Relaxed structures from a DFT study of the aqueous equilibrium [Zn(H2O)6]²⁺ + CH4N2O ⇌ [Zn(CH4N2O)(H2O)5]²⁺ + H2O; ligand, in any protonation state: urea

They can include metastable forms and fragments. Learned potentials proposed many of the starting structures.

A dissolved species (1 C, 14 H, 2 N, 6 O and 1 Zn atoms, charge +2, singlet), relaxed in B3LYP-D4 in a continuum of water:
24
pbc="F F F"
Zn -0.684 -0.208 -0.502
N 2.235 0.726 1.027
C 1.191 0.453 1.83
N 1.384 0.457 3.163
O 0.042 0.185 1.369
H 2.064 0.826 0.027
H 1.318 -1.962 -0.182
H 2.284 0.68 3.576
H 0.607 0.224 3.772
O 0.878 0.827 -1.585
O -1.577 -0.621 -2.401
O -2.323 -1.308 0.322
O 0.449 -2.01 -0.615
O -1.857 1.566 -0.417
H -0.957 -0.649 -3.148
H -1.466 2.282 0.109
H -2.065 -1.965 0.989
H 0.633 1.712 -1.902
H 0.628 -2.327 -1.516
H -2.079 1.963 -1.275
H -2.075 -1.454 -2.445
H -2.985 -0.747 0.758
H 1.219 0.355 -2.363
H 3.136 0.995 1.409

A dissolved species (1 C, 12 H, 2 N, 5 O and 1 Zn atoms, charge +2, singlet), relaxed in B3LYP-D4 in a continuum of water:
21
pbc="F F F"
Zn 0.887 -0.269 0.341
N -1.566 1.864 -2.293
C -1.225 1.05 -1.28
N -2.196 0.437 -0.584
O 0.006 0.88 -1.012
H -0.832 2.318 -2.827
H -2.535 2.035 -2.542
H -1.956 -0.15 0.211
H -3.177 0.593 -0.797
O 1.149 1.352 1.665
O -0.544 -1.113 1.575
O 0.819 -1.966 -0.921
O 2.909 -0.551 0.429
H 1.039 -2.82 -0.513
H -0.558 -0.82 2.501
H 3.374 -0.245 1.226
H 1.437 1.132 2.567
H 3.242 -1.445 0.245
H -0.594 -2.084 1.593
H -0.039 -2.101 -1.357
H 0.357 1.905 1.773

A dissolved species (1 C, 14 H, 2 N, 6 O and 1 Zn atoms, charge +2, singlet), relaxed in B3LYP-D4 in a continuum of water:
24
pbc="F F F"
Zn 0.152 -0.729 -0.43
N 0.095 2.327 1.098
C -0.898 1.476 1.414
N -1.757 1.821 2.393
O -1.039 0.363 0.825
H 0.168 3.238 1.539
H 0.677 2.113 0.29
H -1.694 2.713 2.873
H -2.494 1.173 2.651
O 1.19 0.967 -1.28
O -1.356 -0.641 -1.932
O -0.705 -2.559 0.273
O 1.357 -1.958 -1.698
O 1.669 -0.907 1.057
H 2.556 -1.105 0.716
H 2.139 0.832 -1.437
H 1.561 -1.575 -2.567
H -1.913 0.154 -1.898
H -1.661 -2.629 0.118
H 0.975 -2.832 -1.882
H -1.039 -0.698 -2.848
H 1.776 -0.126 1.624
H 0.828 1.287 -2.123
H -0.589 -2.705 1.226

A dissolved species (1 C, 14 H, 2 N, 6 O and 1 Zn atoms, charge +2, singlet), relaxed in B3LYP-D4 in a continuum of water:
24
pbc="F F F"
Zn 0.017 -0.623 0.523
N -0.05 2.262 -1.313
C -0.343 1.123 -1.966
N -0.754 1.2 -3.246
O -0.25 -0.011 -1.409
H -0.076 3.161 -1.784
H 0.367 2.195 -0.385
H -0.827 2.086 -3.735
H -1.006 0.347 -3.733
O -1.041 -2.428 0.084
O 1.064 1.155 1.18
O -1.827 0.264 1.122
O 1.839 -1.561 -0.052
O 0.252 -1.343 2.526
H 2.032 1.07 1.201
H 1.073 -1.065 2.963
H -2.056 1.079 0.645
H -0.521 -3.242 0.191
H 2.519 -1.623 0.638
H -1.885 0.491 2.064
H 0.225 -2.31 2.615
H 0.81 1.477 2.061
H -1.837 -2.56 0.624
H 2.276 -1.144 -0.813

A dissolved species with 12 outer waters (1 C, 38 H, 2 N, 18 O and 1 Zn atoms, charge +2, singlet), relaxed in B3LYP-D4 in a continuum of water:
60
pbc="F F F"
Zn 0.154 0.143 0.444
N -0.367 3.568 0.716
C -0.628 2.86 1.845
N -1.043 3.528 2.934
O -0.53 1.599 1.861
H -0.255 4.577 0.79
H 0.212 3.082 0.02
H -1.127 4.539 2.936
H -1.298 3.013 3.771
O 1.098 1.644 -0.733
O -1.6 0.323 -0.758
O -0.84 -1.303 1.621
O 0.94 -1.414 -0.844
O 1.951 -0.108 1.629
H 2.306 -1.009 1.446
H 2.067 1.655 -0.556
H 1.654 -1.109 -1.456
H -2.083 1.188 -0.7
H -1.518 -1.801 1.116
H 0.292 -1.939 -1.376
H -1.449 0.161 -1.727
H 1.778 -0.121 2.609
H 1.017 1.506 -1.718
H -0.296 -1.963 2.114
O -1.21 -0.338 -3.35
H -1.152 -1.303 -3.179
H -1.976 -0.193 -3.955
O 2.514 -2.737 0.934
H 1.96 -2.47 0.162
H 3.328 -3.122 0.578
O -1.071 0.576 4.358
H -0.965 0.846 3.416
H -1.757 -0.108 4.349
O 0.807 -2.996 3.02
H 0.536 -3.881 3.306
H 1.495 -3.123 2.325
O -3.341 0.232 -4.989
H -3.169 0.072 -5.931
H -4.142 -0.281 -4.798
O 3.088 -0.482 -2.262
H 3.771 -1.104 -2.554
H 3.495 0.058 -1.546
O -0.963 -2.824 -2.196
H -0.847 -3.756 -2.436
H -1.694 -2.787 -1.535
O 3.709 1.138 -0.088
H 4.437 1.716 0.184
H 3.322 0.758 0.732
O 1.086 1.139 -3.367
H 1.832 0.518 -3.233
H 0.287 0.568 -3.463
O 1.451 -0.56 4.254
H 0.557 -0.17 4.405
H 1.262 -1.492 4.015
O -2.718 -2.122 -0.231
H -3.671 -2.254 -0.122
H -2.587 -1.169 -0.45
O -2.884 2.709 -0.598
H -2.136 3.247 -0.267
H -3.09 3.076 -1.471
